Relaxed surfaces of Pt3Ga2Si4 (C2/m)

Miller indices refer to the conventional cell with roughly a = 13.6 Å, b = 4.1 Å, c = 5.8 Å, beta = 115.3°. A slab's termination, or an adsorbate's site, needn't be the most stable one. Unless it was free, the lattice is the bulk crystal's, which may come from another functional.

A (40-1) slab (8 Ga, 12 Pt and 16 Si atoms), relaxed in r2SCAN:
36
Lattice="4.0897 0 0 2.0449 10.682 0 0 0 26.0727" pbc="T T F"
Si 2.044 1.104 7.247
Ga 4.088 4.68 7.23
Si 2.044 8.32 7.251
Pt 4.09 2.173 7.961
Pt 4.09 9.464 7.966
Pt 2.047 6.045 8.074
Ga 2.046 3.53 8.748
Si 4.092 7.124 8.827
Si 2.045 10.595 8.868
Si 4.09 2.359 10.423
Si 2.045 5.779 10.492
Ga 4.091 9.404 10.536
Pt 4.091 6.88 11.293
Pt 4.092 0.082 11.355
Pt 2.046 3.473 11.372
Ga 2.046 8.251 12.128
Si 2.048 1.137 12.242
Si 4.091 4.617 12.264
Si 4.089 7.047 13.809
Si 2.042 10.527 13.83
Ga 2.044 3.413 13.945
Pt 2.043 0.9 14.717
Pt 2.043 8.19 14.701
Pt 4.089 4.783 14.78
Ga 4.089 2.26 15.537
Si 2.044 5.885 15.58
Si 4.089 9.305 15.65
Si 2.045 1.068 17.205
Si 4.088 4.54 17.246
Ga 2.044 8.133 17.325
Pt 2.043 5.618 17.999
Pt 4.09 2.199 18.107
Pt 4.089 9.491 18.111
Si 2.046 3.343 18.822
Ga 4.091 6.983 18.842
Si 2.046 10.559 18.826

A (201) slab (8 Ga, 12 Pt and 16 Si atoms), relaxed in r2SCAN:
36
Lattice="4.0897 0 0 2.0449 10.6504 0 0 0 26.0852" pbc="T T F"
Ga 4.091 7.065 7.131
Si 0.002 0.002 7.332
Si 2.047 3.514 7.258
Pt 4.09 2.404 7.92
Pt 4.09 9.46 8.008
Pt 2.043 5.812 8.083
Si 2.043 8.243 8.738
Si 4.088 4.692 8.818
Ga 2.044 1.195 8.904
Si 4.092 9.476 10.449
Ga 4.09 2.279 10.5
Si 2.045 5.949 10.517
Pt 2.046 8.351 11.21
Pt 4.088 4.732 11.296
Pt 2.045 1.063 11.532
Si 2.043 3.516 12.109
Ga 4.089 7.136 12.243
Si 2.044 10.592 12.279
Si 4.091 4.769 13.807
Ga 2.045 8.226 13.842
Si 2.047 1.195 13.976
Pt 2.045 3.648 14.553
Pt 2.046 10.629 14.789
Pt 4.089 7.011 14.875
Ga 4.089 2.432 15.585
Si 2.043 5.886 15.636
Si 4.09 9.412 15.568
Ga 2.045 3.516 17.181
Si 4.092 0.019 17.268
Si 4.091 7.118 17.347
Pt 4.091 9.549 18.002
Pt 2.045 5.901 18.077
Pt 4.089 2.307 18.165
Si 2.043 1.197 18.828
Si 4.088 4.709 18.753
Ga 2.043 8.296 18.954

A (11-1) slab (8 Ga, 12 Pt and 16 Si atoms), relaxed in r2SCAN:
36
Lattice="7.0888 0 0 -3.5602 6.1916 0 0 0 25.9273" pbc="T T F"
Ga -0.011 4.091 7.145
Si -0.015 0.037 7.26
Si 3.582 2.059 7.259
Pt 4.615 4.179 7.888
Pt 4.72 0.016 8.026
Pt 1.285 1.994 8.016
Si 2.318 4.135 8.726
Ga -1.168 2.13 8.782
Si -1.2 6.125 8.78
Ga 4.718 4.062 10.447
Si 4.719 0.057 10.47
Si 1.218 2.049 10.453
Pt 2.245 4.176 11.195
Pt 2.362 0.01 11.283
Pt -1.057 1.988 11.385
Ga 3.562 2.116 12.142
Si -0.043 4.139 12.081
Si 3.542 6.111 12.139
Si 2.367 0.05 13.788
Si -1.137 2.023 13.846
Ga 2.347 4.045 13.785
Pt -0.123 4.173 14.542
Pt 3.547 6.152 14.644
Pt 3.664 1.985 14.732
Ga 1.19 2.1 15.48
Si 4.691 4.112 15.474
Si 1.19 6.105 15.457
Si 0.02 0.037 17.147
Ga -0.012 4.031 17.145
Si 3.591 2.027 17.201
Pt 4.624 4.167 17.912
Pt 1.188 6.146 17.901
Pt 1.294 1.982 18.039
Si 2.327 4.103 18.668
Si -1.165 6.124 18.667
Ga -1.169 2.071 18.782

A (100) slab (6 Ga, 9 Pt and 12 Si atoms), relaxed in r2SCAN:
27
Lattice="4.0897 0 0 0 5.7901 0 0 0 30.8533" pbc="T T F"
Ga 0 4.455 6.962
Si 0 1.353 7.179
Pt 2.045 2.766 7.293
Si 2.045 4.358 9.138
Pt 0 0.006 9.29
Si 2.045 1.414 9.273
Pt 2.045 3.006 11.209
Si 0 4.361 11.285
Ga 0 1.44 11.391
Ga 2.045 1.392 13.298
Si 2.045 4.241 13.37
Pt 0 5.596 13.438
Si 0 1.406 15.358
Pt 2.045 2.837 15.427
Si 0 4.268 15.495
Pt 0 0.078 17.415
Si 2.045 1.432 17.484
Ga 2.045 4.282 17.555
Ga 0 4.234 19.462
Si 0 1.313 19.568
Pt 2.045 2.668 19.644
Si 2.045 4.26 21.58
Pt 0 5.668 21.563
Si 2.045 1.316 21.716
Pt 2.045 2.908 23.56
Si 0 4.32 23.674
Ga 0 1.218 23.892

A (11-1) slab (6 Ga, 9 Pt and 12 Si atoms), relaxed in RPBE:
27
Lattice="7.2162 0 0 -3.6269 6.2644 0 0 0 22.7472" pbc="T T F"
Ga -0.025 4.136 7.002
Si 7.193 0.039 7.232
Si 3.641 2.08 7.228
Pt 4.683 4.228 7.87
Pt 4.802 0.013 7.995
Pt 1.315 2.009 7.993
Ga -1.174 2.155 8.829
Si 2.349 4.184 8.768
Si -1.215 6.189 8.828
Si 4.811 0.051 10.477
Si 1.239 2.056 10.465
Ga 4.792 4.108 10.476
Pt 2.272 4.224 11.263
Pt -1.209 6.25 11.374
Pt -1.063 2.012 11.484
Ga 3.633 2.128 12.271
Si -0.03 4.179 12.282
Si 3.614 6.184 12.271
Si 2.424 0.046 13.919
Ga 2.382 4.081 13.919
Si -1.14 2.052 13.979
Pt -0.106 4.226 14.754
Pt -3.593 6.223 14.752
Pt 3.742 2.008 14.877
Si 4.784 4.156 15.519
Si 1.232 6.197 15.515
Ga 1.234 2.1 15.745

A (11-1) slab with H added as an adsorbate (6 Ga, 1 H, 9 Pt and 12 Si atoms), relaxed in RPBE with the first 18 atoms held:
28
Lattice="7.2162 0 0 3.5893 6.2644 0 0 0 22.7472" pbc="T T F"
Ga 7.191 4.136 5.752
Si 7.193 0.039 5.982
Si 3.641 2.08 5.978
Pt 4.683 4.228 6.62
Pt 4.802 0.013 6.745
Pt 1.315 2.009 6.743
Si 9.565 4.184 7.518
Ga 6.043 2.155 7.579
Si 6.001 6.189 7.578
Si 4.811 0.051 9.227
Si 1.239 2.056 9.215
Ga 4.792 4.108 9.226
Pt 9.488 4.224 10.013
Pt 6.007 6.25 10.124
Pt 6.153 2.012 10.234
Ga 3.633 2.128 11.021
Si 7.186 4.179 11.032
Si 3.614 6.184 11.021
Si 2.428 0.058 12.717
Ga 2.374 4.094 12.716
Si 6.073 2.051 12.77
Pt 7.101 4.231 13.486
Pt 3.628 6.242 13.478
Pt 3.744 2.003 13.611
Si 4.772 4.162 14.206
Si 8.461 6.185 14.264
Ga 1.234 2.116 14.472
H 8.471 6.148 15.77

A (11-1) slab with H added as an adsorbate (6 Ga, 1 H, 9 Pt and 12 Si atoms), relaxed in RPBE with the first 18 atoms held:
28
Lattice="7.2162 0 0 3.5893 6.2644 0 0 0 22.7472" pbc="T T F"
Ga 7.191 4.136 5.752
Si 7.193 0.039 5.982
Si 3.641 2.08 5.978
Pt 4.683 4.228 6.62
Pt 4.802 0.013 6.745
Pt 1.315 2.009 6.743
Si 9.565 4.184 7.518
Ga 6.043 2.155 7.579
Si 6.001 6.189 7.578
Si 4.811 0.051 9.227
Si 1.239 2.056 9.215
Ga 4.792 4.108 9.226
Pt 9.488 4.224 10.013
Pt 6.007 6.25 10.124
Pt 6.153 2.012 10.234
Ga 3.633 2.128 11.021
Si 7.186 4.179 11.032
Si 3.614 6.184 11.021
Si 2.445 0.022 12.645
Si 6.082 2.078 12.72
Ga 2.353 4.074 12.664
Pt 3.618 6.25 13.525
Pt 7.105 4.25 13.619
Pt 3.736 2.035 13.653
Si 4.731 4.181 14.198
Si 8.464 6.255 14.186
Ga 1.371 1.87 14.639
H 7.581 3.427 15.047

A (11-1) slab with CO added as an adsorbate (1 C, 6 Ga, 1 O, 9 Pt and 12 Si atoms), relaxed in RPBE with the first 18 atoms held:
29
Lattice="7.2162 0 0 3.5893 6.2644 0 0 0 22.7472" pbc="T T F"
Ga 7.191 4.136 5.752
Si 7.193 0.039 5.982
Si 3.641 2.08 5.978
Pt 4.683 4.228 6.62
Pt 4.802 0.013 6.745
Pt 1.315 2.009 6.743
Si 9.565 4.184 7.518
Ga 6.043 2.155 7.579
Si 6.001 6.189 7.578
Si 4.811 0.051 9.227
Si 1.239 2.056 9.215
Ga 4.792 4.108 9.226
Pt 9.488 4.224 10.013
Pt 6.007 6.25 10.124
Pt 6.153 2.012 10.234
Ga 3.633 2.128 11.021
Si 7.186 4.179 11.032
Si 3.614 6.184 11.021
Si 2.38 0.074 12.689
Ga 2.379 4.076 12.682
Si 6.071 2.102 12.75
Pt 7.097 4.264 13.514
Pt 3.597 6.256 13.503
Pt 3.728 2.015 13.644
Si 4.763 4.174 14.204
Si 8.445 6.208 14.231
Ga 1.223 2.132 14.441
C 8.504 6.152 16.081
O 8.539 6.13 17.241

A (11-1) slab with CO added as an adsorbate (1 C, 6 Ga, 1 O, 9 Pt and 12 Si atoms), relaxed in RPBE with the first 18 atoms held:
29
Lattice="7.2162 0 0 3.5893 6.2644 0 0 0 22.7472" pbc="T T F"
Ga 7.191 4.136 5.752
Si 7.193 0.039 5.982
Si 3.641 2.08 5.978
Pt 4.683 4.228 6.62
Pt 4.802 0.013 6.745
Pt 1.315 2.009 6.743
Si 9.565 4.184 7.518
Ga 6.043 2.155 7.579
Si 6.001 6.189 7.578
Si 4.811 0.051 9.227
Si 1.239 2.056 9.215
Ga 4.792 4.108 9.226
Pt 9.488 4.224 10.013
Pt 6.007 6.25 10.124
Pt 6.153 2.012 10.234
Ga 3.633 2.128 11.021
Si 7.186 4.179 11.032
Si 3.614 6.184 11.021
Ga 9.541 4.076 12.637
Si 2.436 0.031 12.691
Si 6.085 2.069 12.746
Pt 3.634 6.223 13.505
Pt 3.749 2.003 13.622
Pt 7.112 4.229 13.603
Si 8.493 6.222 14.192
Si 4.648 4.149 14.267
Ga 1.272 2.068 14.392
C 5.947 4.226 15.626
O 6.363 4.266 16.728
